Relaxed structures: R3m GeTe(11-20) on R-3m Ca2PI(10-14)

3 cells of GeTe(11-20) on 2 of Ca2PI(10-14), with [1-10-1] along [1-210]; the film is strained by +1.4% and −3.3% in the plane and +0.3% along its normal. The learned potential PET-MAD placed the film on the substrate, for up to three pairs of terminations. DFT then relaxed up to 6 Å on each side of the interface, with the rest of the substrate held and the rest of the film rigid, and the same atoms of each slab alone.

The interface (24 Ca, 33 Ge, 12 I, 12 P and 33 Te atoms), relaxed in r2SCAN+rVV10:
114
Lattice="4.289 0 0 0 17.7756 0 0 0 53.76" pbc="T T F"
I 2.144 3.005 7.237
I 2.144 11.893 7.237
Ca 0 5.642 7.284
Ca 0 14.529 7.284
P 2.145 7.388 7.372
P 2.145 16.276 7.372
Ca 0 0.368 7.595
Ca 0 9.256 7.595
Ca 2.144 7.644 10.196
Ca 2.144 16.531 10.196
P 0 0.621 10.426
P 0 9.509 10.426
I 4.288 5.045 10.456
I 4.288 13.932 10.456
Ca 2.145 2.474 10.631
Ca 2.145 11.362 10.631
Ca 0 0.82 13.249
Ca 0 9.708 13.249
P 2.145 2.679 13.494
I 2.145 7.122 13.494
P 2.145 11.566 13.494
I 2.145 16.01 13.494
Ca 0 4.537 13.738
Ca 0 13.425 13.738
Ca 2.145 2.89 16.334
Ca 2.145 11.778 16.334
I 0 0.304 16.578
P 0 4.748 16.578
I 0 9.192 16.578
P 0 13.636 16.578
Ca 2.145 6.607 16.822
Ca 2.145 15.494 16.822
Ca 4.272 4.925 19.431
Ca 0.011 13.862 19.412
I 2.154 2.379 19.561
P 2.159 15.685 19.613
P 2.115 6.833 19.723
I 2.119 11.163 19.711
Ca 0.016 17.539 19.818
Ca 4.243 8.649 19.985
Ca 2.177 15.949 22.478
P 0.037 0.012 22.578
I 0.046 4.32 22.648
Ca 2.069 6.852 22.574
I 0.028 13.337 22.592
Ca 2.176 1.756 22.814
P 4.215 8.866 23.013
Ca 2.045 10.831 22.999
Ge 3.072 8.908 25.218
Te 2.562 6.266 25.63
Te 2.477 0.373 25.716
Ge 2.465 14.844 25.724
Te 2.461 12.159 25.789
Ge 2.492 3.075 25.914
Te 0.276 15.164 27.516
Ge 0.448 0.291 27.567
Ge 0.595 6.263 27.576
Te 0.418 9.204 27.575
Te 0.311 3.331 27.689
Ge 0.486 12.003 27.673
Ge 2.781 9.073 29.676
Te 2.498 0.378 29.794
Te 2.524 6.299 29.764
Te 2.511 12.223 29.812
Ge 2.675 3.12 29.926
Ge 2.685 14.97 29.909
Ge 0.657 0.306 31.861
Te 0.369 3.336 31.863
Ge 0.657 6.231 31.861
Te 0.369 9.261 31.863
Ge 0.657 12.156 31.861
Te 0.369 15.187 31.863
Te 2.514 0.374 33.957
Ge 2.801 3.268 33.955
Te 2.514 6.299 33.957
Ge 2.801 9.193 33.955
Te 2.514 12.224 33.957
Ge 2.801 15.119 33.955
Ge 0.657 0.306 36.049
Ge 0.657 6.231 36.049
Ge 0.657 12.156 36.049
Te 0.369 3.336 36.051
Te 0.369 9.261 36.051
Te 0.369 15.187 36.051
Te 2.514 0.374 38.145
Ge 2.801 3.268 38.143
Te 2.514 6.299 38.145
Ge 2.801 9.193 38.143
Te 2.514 12.224 38.145
Ge 2.801 15.119 38.143
Ge 0.657 0.306 40.237
Te 0.369 3.336 40.239
Ge 0.657 6.231 40.237
Te 0.369 9.261 40.239
Ge 0.657 12.156 40.237
Te 0.369 15.187 40.239
Ge 2.687 3.139 42.203
Ge 2.687 9.065 42.203
Ge 2.687 14.99 42.203
Te 2.521 0.411 42.301
Te 2.521 6.336 42.301
Te 2.521 12.261 42.301
Te 0.32 3.388 44.437
Te 0.32 9.313 44.437
Te 0.32 15.239 44.437
Ge 0.453 0.312 44.664
Ge 0.453 6.237 44.664
Ge 0.453 12.162 44.664
Ge 2.504 3.145 46.254
Ge 2.504 9.07 46.254
Ge 2.504 14.995 46.254
Te 2.504 0.455 46.544
Te 2.504 6.38 46.544
Te 2.504 12.306 46.544

The strained slab of R3m GeTe(11-20) alone (33 Ge and 33 Te atoms), relaxed in r2SCAN+rVV10:
66
Lattice="4.289 0 0 0 17.7756 0 0 0 34.56" pbc="T T F"
Te 2.441 0.368 6.797
Te 2.44 6.293 6.796
Te 2.44 12.218 6.796
Ge 2.433 3.032 7.076
Ge 2.433 8.957 7.075
Ge 2.433 14.882 7.076
Ge 0.41 0.235 8.685
Ge 0.408 6.161 8.684
Ge 0.408 12.086 8.684
Te 0.258 3.296 8.882
Te 0.257 9.221 8.881
Te 0.258 15.146 8.882
Te 2.459 0.327 10.99
Te 2.459 6.252 10.989
Te 2.46 12.177 10.989
Ge 2.646 3.05 11.137
Ge 2.646 8.975 11.137
Ge 2.646 14.899 11.137
Ge 0.622 0.231 13.091
Te 0.334 3.262 13.092
Ge 0.622 6.156 13.091
Te 0.334 9.187 13.092
Ge 0.622 12.082 13.091
Te 0.334 15.112 13.092
Te 2.479 0.299 15.187
Ge 2.766 3.194 15.185
Te 2.479 6.225 15.187
Ge 2.766 9.119 15.185
Te 2.479 12.15 15.187
Ge 2.766 15.044 15.185
Ge 0.622 0.231 17.279
Te 0.334 3.262 17.28
Ge 0.622 6.156 17.279
Te 0.334 9.187 17.28
Ge 0.622 12.082 17.279
Te 0.334 15.112 17.28
Te 2.479 0.299 19.374
Ge 2.766 3.194 19.373
Te 2.479 6.225 19.374
Ge 2.766 9.119 19.373
Te 2.479 12.15 19.374
Ge 2.766 15.044 19.373
Ge 0.622 0.231 21.467
Te 0.334 3.262 21.468
Ge 0.622 6.156 21.467
Te 0.334 9.187 21.468
Ge 0.622 12.082 21.467
Te 0.334 15.112 21.468
Ge 2.652 3.065 23.433
Ge 2.652 8.99 23.433
Ge 2.652 14.915 23.433
Te 2.486 0.337 23.53
Te 2.486 6.262 23.53
Te 2.486 12.187 23.53
Te 0.284 3.314 25.666
Te 0.284 9.239 25.666
Te 0.284 15.164 25.666
Ge 0.418 0.237 25.894
Ge 0.418 6.163 25.894
Ge 0.418 12.088 25.894
Ge 2.469 3.07 27.484
Ge 2.469 8.996 27.484
Ge 2.469 14.921 27.484
Te 2.469 0.381 27.774
Te 2.469 6.306 27.774
Te 2.469 12.231 27.774
